Trigonal LuAuO2 from first principles

This crystal was derived from LuCuO2 (R-3m; itself a constructed crystal) by replacing Cu by Au.

r2SCAN: meta-GGA DFT (VASP), gave the structure
HSE06: hybrid DFT (VASP), at the r2SCAN geometry
PBEsol: plane-wave DFT (VASP), relaxed for itself
SevenNet-l3i5: machine-learned potential, relaxed for itself

Computing times, on virtual CPUs of a shared Intel Xeon server
Method | k-points | One run
r2SCAN (VASP) | 8×8×8 | not given
PBEsol (VASP) | 8×8×8 | not given
r2SCAN+D3(BJ) (GPAW) | 8×8×8 | 9.5 min on 4 CPUs
DSH (VASP) | 5×5×5 | not given
HSE06 (VASP) | 5×5×5 | not given
SevenNet-l3i5 | n/a | under 1 s on 1 CPU
One run is the wall time to compute the 4-atom cell from scratch, at fixed geometry with those k-points, plus any analysis of its bands, orbitals and charges, which differs between methods. One run of DSH (VASP) leaves out the run for its permittivity.

Property | r2SCAN | HSE06 | PBEsol | SevenNet-l3i5
Band gap (eV) | 2.71 | 3.60 | 2.34 | n/a
Formation energy (eV/atom) | −2.450 | n/a | −2.248 | −2.304
Volume per atom (Å³) | 15.75 | n/a | 15.45 | 15.87
Mean static permittivity | n/a | n/a | 12.2 | n/a
Bulk modulus (GPa) | 133 | n/a | 133 | 121
Harmonic-mean electron mass (m_e) | 0.606 | n/a | 0.600 | n/a
Harmonic-mean hole mass (m_e) | 0.52 | n/a | 0.46 | n/a
Long-wavelength refractive index | n/a | n/a | 2.46 | n/a
Shear modulus (GPa) | 32 | n/a | 31 | 28

In r2SCAN the gap is indirect; the valence edge is mainly Au d.

At 0 K, PBEsol finds no imaginary vibration at the zone centre.

The crystal is trigonal (R-3m). Its primitive cell in POSCAR format:
LuAuO2
1.0
2.9953 1.7293 0
0 -3.4586 0
-0.9984 1.7293 -6.0808
O Au Lu
2 1 1
Direct
0.6114 0.2228 0.8341
0.3886 0.7772 0.1659
0.5 0 0.5
0 0 0

Lu has 6 O at 2.24 Å.